Relaxed structures from a DFT study of one Ru atom on free-standing graphene with a divacancy whose 4 rim atoms are replaced by O

They can include metastable forms and reference structures, such as a clean host or a free molecule. Learned potentials proposed many of the starting structures, and made any amorphous part.

A slab (C66O4Ru), relaxed in r2SCAN+rVV10:
71
Lattice="14.7285 0 0 -7.3642 12.7552 0 0 0 14" pbc="T T F"
O 5.656 11.357 5.825
C 5.595 10.809 7.052
Ru 6.123 12.745 7.106
C 6.79 10.126 7.515
C 4.307 10.243 7.525
O 7.963 10.852 7.478
C 3.119 11 7.644
C 11.717 0.437 7.726
C 3.138 12.447 7.722
C 6.761 8.801 7.84
C 4.294 8.853 7.767
C -5.559 10.243 7.757
C 1.87 10.305 7.794
C -4.376 11.033 7.83
O 1.833 0.403 7.896
C 4.264 0.373 7.919
C 6.752 0.371 7.928
C 9.245 0.377 7.876
C 5.509 8.122 7.869
C 3.064 8.158 7.898
C 1.849 8.885 7.872
C 9.195 8.858 7.929
C -3.109 10.317 7.902
C -0.612 10.305 7.902
C -1.863 11.011 7.9
C 0.628 11.009 7.853
C -1.854 12.42 7.906
C 0.634 12.428 7.876
C -4.323 12.454 7.868
O -0.656 1.832 8.045
C 1.809 1.783 7.986
C 4.274 1.797 7.984
C 6.746 1.785 8.001
C 9.219 1.791 8.009
C 11.675 1.828 8.004
C 0.603 2.491 8.044
C 3.041 2.496 8.011
C 5.505 2.49 8.026
C 1.829 6.044 8.045
C 4.28 6.024 8.034
C 3.06 6.744 8.002
C 5.51 6.727 8.012
C 0.615 6.767 8.037
C 7.982 8.115 7.984
C -4.296 8.171 8.029
C -1.846 8.187 8.014
C 0.616 8.183 7.959
C -3.085 8.897 7.978
C -0.613 8.892 7.954
C 7.977 2.489 8.055
C 10.435 2.52 8.086
C 12.864 2.575 8.103
C 0.602 3.913 8.088
C 3.047 3.909 8.052
C 5.507 3.904 8.073
C 7.973 3.906 8.123
C 1.828 4.622 8.068
C 4.282 4.611 8.063
C 6.74 4.61 8.11
C -0.606 4.651 8.134
C 6.74 6.018 8.089
C 9.205 6.032 8.145
C -3.072 6.059 8.146
C -0.611 6.059 8.099
C 7.975 6.723 8.093
C -1.846 6.774 8.095
C 10.427 6.758 8.123
C -1.841 3.948 8.164
C 10.43 3.928 8.164
C 9.196 4.624 8.161
C 11.648 4.646 8.175

A slab (C66O4Ru), relaxed in r2SCAN+rVV10:
71
Lattice="14.7285 0 0 -7.3642 12.7552 0 0 0 14" pbc="T T F"
C 3.074 3.914 6.232
C 1.85 4.62 6.232
C 4.307 4.611 6.231
C 1.838 6.037 6.231
C 4.297 6.022 6.219
C 3.064 6.734 6.219
C 5.524 6.718 6.231
C 3.054 8.144 6.231
C 5.511 8.135 6.232
C 4.287 8.842 6.232
C 9.217 0.345 6.332
C 4.277 0.374 6.341
C 6.747 0.357 6.322
C 1.852 1.818 6.303
C 4.305 1.794 6.304
C 6.766 1.772 6.311
C 9.24 1.759 6.333
C 0.646 2.514 6.303
C 3.078 2.506 6.269
C 5.532 2.483 6.29
C 8.001 2.473 6.315
C 10.484 2.45 6.344
C -1.817 3.891 6.342
C 0.629 3.92 6.27
C 5.533 3.901 6.259
C 7.996 3.886 6.301
C 10.46 3.873 6.333
C -0.601 4.626 6.304
C 6.762 4.599 6.27
C 9.223 4.589 6.315
C 11.674 4.6 6.333
C -3.067 6.022 6.323
C -0.618 6.033 6.291
C 6.752 6.012 6.259
C 9.212 6.009 6.312
C -1.85 6.747 6.312
C 0.61 6.744 6.259
C 7.979 6.722 6.291
C 10.428 6.733 6.323
C 7.963 8.129 6.305
C -4.312 8.156 6.333
C -1.862 8.167 6.315
C 0.599 8.157 6.27
C 6.733 8.836 6.27
C -3.099 8.883 6.333
C -0.635 8.869 6.301
C 1.828 8.854 6.259
C 9.178 8.864 6.342
C 4.283 10.25 6.27
C 6.715 10.241 6.304
C -3.122 10.305 6.343
C -0.64 10.283 6.315
C 1.83 10.273 6.291
C 5.509 10.938 6.304
C -1.879 10.996 6.333
C 0.596 10.984 6.311
C 3.056 10.962 6.304
C -1.856 12.411 6.332
C 0.615 12.399 6.322
C 3.085 12.382 6.342
C 11.667 0.307 6.37
O 1.847 0.431 6.419
C 11.748 1.72 6.363
O -0.553 1.816 6.419
C 12.932 2.497 6.37
C -5.571 10.259 6.37
O 7.914 10.94 6.42
C -4.387 11.036 6.363
O 5.514 12.325 6.421
C -4.306 12.449 6.369
Ru -0.001 0 7.781

A slab (C66O4Ru), relaxed in r2SCAN+rVV10:
71
Lattice="14.7285 0 0 -7.3642 12.7552 0 0 0 14" pbc="T T F"
O 5.805 12.011 5.686
C 5.623 10.889 6.374
C 6.779 10.2 6.749
C 4.336 10.282 6.675
O 7.974 10.895 6.765
C 3.106 11.005 6.809
C 12.729 2.481 6.897
C 1.842 8.866 6.945
C 4.3 8.87 6.873
C 1.865 10.293 6.895
C 6.736 0.359 6.978
C 9.194 0.373 6.971
Ru 13.562 0.685 6.978
C 6.718 1.778 6.999
C 9.131 1.795 7.005
C 11.484 1.875 6.992
C 5.505 2.493 7.024
C 7.92 2.499 7.012
C 10.295 2.56 6.997
C 5.502 3.912 7.046
C 7.94 3.92 7.038
C 10.374 3.952 7.018
C 9.158 4.649 7.048
C 3.055 6.738 7.044
C 5.504 6.737 7.034
C 0.613 8.149 7.028
C 5.51 8.146 6.959
C 7.966 8.138 7.047
C 3.065 8.159 6.961
C 6.747 8.828 6.97
C -3.081 8.873 7.049
C -0.617 8.859 7.027
C 9.193 8.862 7.029
C -5.562 10.256 6.957
C -3.102 10.295 7.034
C -0.616 10.277 6.999
C -4.363 11.023 7.037
C -1.86 10.986 7.015
C 0.617 10.991 6.955
C -1.85 12.399 7.001
C 0.609 12.41 6.957
C 3.096 12.434 6.954
C 4.289 0.362 7.056
C 11.595 0.493 7.102
C 4.302 1.787 7.052
C 3.096 2.496 7.126
C -1.86 3.863 7.061
C 3.064 3.909 7.138
C 4.282 4.619 7.076
C 6.72 4.624 7.052
C 11.634 4.611 7.054
C -3.081 6.026 7.089
C 1.829 6.018 7.114
C 4.28 6.032 7.053
C 6.726 6.035 7.064
C 9.181 6.049 7.08
C -1.847 6.726 7.092
C 0.605 6.726 7.113
C 7.956 6.743 7.077
C 10.419 6.745 7.088
C -4.3 8.16 7.071
C -1.845 8.15 7.056
C -4.295 12.443 7.123
C -0.616 4.563 7.227
C 1.829 4.593 7.204
C -0.619 5.993 7.15
O 1.919 0.399 7.316
C 1.922 1.781 7.328
C 0.621 3.854 7.374
C 0.736 2.432 7.664
O -0.168 1.698 8.313
